Relaxed surfaces of ScZrRe3Al (P63mc)

Miller indices refer to the conventional cell with roughly a = 5.2 Å, c = 8.6 Å. A slab's termination, or an adsorbate's site, needn't be the most stable one. Unless it was free, the lattice is the bulk crystal's, which may come from another functional.

A (0001) slab (4 Al, 12 Re, 4 Sc and 4 Zr atoms), relaxed in PBEsol with the first 12 atoms held:
24
Lattice="5.1992 0 0 -2.5996 4.5026 0 0 0 31.6122" pbc="T T F"
Al 0 0 11.799
Sc 0 3.002 12.349
Re 1.326 0.766 13.941
Re 3.873 0.766 13.941
Re 2.6 2.972 13.941
Zr 0 3.002 15.515
Al 0 0 16.097
Sc 2.6 1.501 16.648
Re 0 1.531 18.239
Re -1.274 3.737 18.239
Re 1.274 3.737 18.239
Zr 2.6 1.501 19.814
Al 0 0 7.491
Sc 2.6 1.501 8.125
Re 0 1.524 9.651
Re -1.28 3.741 9.651
Re 1.28 3.741 9.651
Zr 2.6 1.501 11.225
Al 0 0 20.41
Sc 0 3.002 20.942
Re 1.318 0.761 22.549
Re 3.881 0.761 22.549
Re 2.6 2.981 22.549
Zr 0 3.002 23.9

A (0001) slab (4 Al, 12 Re, 4 Sc and 4 Zr atoms), relaxed in PBEsol with the first 12 atoms held:
24
Lattice="5.1992 0 0 -2.5996 4.5026 0 0 0 31.6439" pbc="T T F"
Sc 0 3.002 11.799
Re 1.326 0.766 13.39
Re 3.873 0.766 13.39
Re 2.6 2.972 13.39
Zr 0 3.002 14.964
Al 0 0 15.547
Sc 2.6 1.501 16.097
Re 0 1.531 17.689
Re -1.274 3.737 17.689
Re 1.274 3.737 17.689
Zr 2.6 1.501 19.263
Al 0 0 19.845
Sc 2.6 1.501 7.693
Re 0 1.519 9.094
Re -1.284 3.743 9.094
Re 1.284 3.743 9.094
Zr 2.6 1.501 10.671
Al 0 0 11.241
Sc 0 3.002 20.381
Re 1.319 0.761 21.988
Re 3.88 0.761 21.988
Re 2.6 2.98 21.988
Zr 0 3.002 23.434
Al 0 0 24.17

A (10-12) slab (8 Al, 24 Re, 8 Sc and 8 Zr atoms), relaxed in PBEsol with the first 18 atoms held:
48
Lattice="5.1992 0 0 0 12.4501 0 0 0 27.2197" pbc="T T F"
Sc 0 7.125 11.429
Re 2.6 3.063 11.564
Al 2.6 5.659 12.067
Al 0 11.884 12.067
Re 2.6 8.246 12.559
Zr 0 4.172 12.682
Re 1.326 1.467 13.088
Re 3.873 1.467 13.088
Sc 2.6 11.179 13.501
Zr 0 9.311 13.718
Re 1.274 6.585 14.145
Re 3.925 6.585 14.145
Sc 2.6 3.868 14.538
Re 0 12.256 14.673
Al 0 2.402 15.176
Al 2.6 8.627 15.176
Re 0 4.989 15.668
Zr 2.6 0.915 15.791
Zr 0 3.292 7.765
Re 1.289 0.714 8.024
Re 3.91 0.714 8.024
Sc 2.6 10.548 8.347
Re 0 6.296 8.646
Al 0 8.882 8.901
Al 2.6 2.683 8.966
Re 0 11.514 9.435
Zr 2.6 7.426 9.614
Re 1.3 4.717 9.966
Re 3.899 4.717 9.966
Sc 0 1.991 10.439
Zr 2.6 0.158 10.61
Re 1.333 9.84 11.016
Re 3.866 9.84 11.016
Re 1.269 10.665 16.206
Re 3.93 10.665 16.206
Sc 0 7.881 16.588
Zr 2.6 6.028 16.812
Re 1.293 3.337 17.272
Re 3.907 3.337 17.272
Sc 0 0.635 17.666
Re 2.6 9.001 17.794
Al 0 5.425 18.255
Al 2.6 11.627 18.336
Re 2.6 1.775 18.588
Zr 0 9.939 18.802
Re 1.308 7.391 19.229
Re 3.891 7.391 19.229
Sc 2.6 4.782 19.539

A (10-11) slab (6 Al, 18 Re, 6 Sc and 6 Zr atoms), relaxed in PBEsol with the first 15 atoms held:
36
Lattice="5.1992 0 0 2.5996 9.7049 0 0 0 26.6036" pbc="T T F"
Re 2.6 4.341 11.126
Sc 2.6 7.421 11.079
Al 2.6 1.733 11.489
Re 5.199 8.817 11.844
Zr 5.199 5.721 11.883
Zr 5.199 0.521 12.548
Re 1.274 3.275 13.161
Re 3.925 3.275 13.161
Al 2.6 5.541 13.483
Re 3.925 7.794 13.799
Re 6.473 7.794 13.799
Sc 2.6 0.828 14.403
Re 5.199 2.252 15.115
Sc 5.199 5.332 15.068
Al 2.6 9.349 15.477
Al 5.199 3.795 7.636
Re 5.198 1.261 8.05
Zr 2.6 7.828 8.113
Zr 2.599 2.633 8.564
Re 3.87 5.409 9.171
Re 6.528 5.409 9.17
Al 5.199 7.598 9.47
Re 1.308 0.158 9.78
Re 3.892 0.158 9.78
Sc 5.199 2.918 10.412
Zr 2.599 3.599 15.878
Re 2.599 6.728 15.853
Zr 5.199 8.095 16.587
Re 1.279 1.189 17.186
Re 3.92 1.189 17.186
Al 5.199 3.505 17.468
Re 3.888 5.72 17.762
Re 6.51 5.72 17.761
Sc 2.6 8.366 18.392
Re 5.199 9.701 18.804
Sc 2.6 3.27 18.869

A (10-13) slab (10 Al, 30 Re, 10 Sc and 10 Zr atoms), relaxed in PBEsol with the first 18 atoms held:
60
Lattice="5.1992 0 0 2.5996 16.0117 0 0 0 26.8643" pbc="T T F"
Re 3.873 14.018 11.314
Re 6.525 14.018 11.314
Zr 2.6 0.738 11.441
Re 5.199 4.758 12.111
Al 2.6 8.423 12.335
Re 5.199 12.08 12.547
Sc 5.199 0.08 13.203
Re 1.326 2.821 13.345
Re 3.873 2.821 13.345
Zr 2.6 5.578 13.456
Al 5.199 14.53 13.544
Sc 5.199 7.453 13.606
Re 3.925 10.219 13.731
Re 6.473 10.219 13.731
Zr 2.6 12.951 13.859
Re 2.6 0.96 14.529
Al 5.199 4.625 14.753
Re 2.6 8.282 14.964
Al 2.6 15.885 7.548
Re 2.6 3.608 7.941
Sc 5.199 7.797 8.429
Re 3.903 10.422 8.629
Re 6.495 10.422 8.629
Al 2.6 6.08 8.657
Zr 2.6 13.081 8.768
Sc 5.199 15.142 8.815
Re 1.295 1.773 8.918
Re 3.905 1.773 8.918
Zr 5.199 4.473 9.085
Re 2.6 8.564 9.69
Al 5.199 12.242 9.889
Re 2.6 15.875 10.164
Sc 2.6 3.887 10.77
Re 1.266 6.618 10.915
Re 3.933 6.618 10.915
Zr 5.199 9.422 11.043
Al 5.199 2.305 11.15
Sc 2.6 11.25 11.202
Sc 5.199 12.269 15.611
Re 3.868 15.041 15.786
Re 6.53 15.041 15.786
Zr 5.199 1.776 15.858
Al 2.6 10.762 15.937
Sc 2.6 3.609 15.99
Re 1.332 6.429 16.163
Re 3.867 6.429 16.163
Zr 5.199 9.146 16.269
Re 2.6 13.205 17.025
Al 2.6 0.836 17.198
Re 5.199 4.492 17.389
Sc 2.6 8.595 18.036
Re 3.898 11.263 18.102
Re 6.501 11.263 18.102
Zr 5.199 13.88 18.183
Sc 5.199 0.023 18.351
Al 5.199 7.001 18.431
Re 1.304 2.661 18.474
Re 3.895 2.661 18.474
Zr 2.6 5.235 18.57
Re 5.199 9.502 19.152
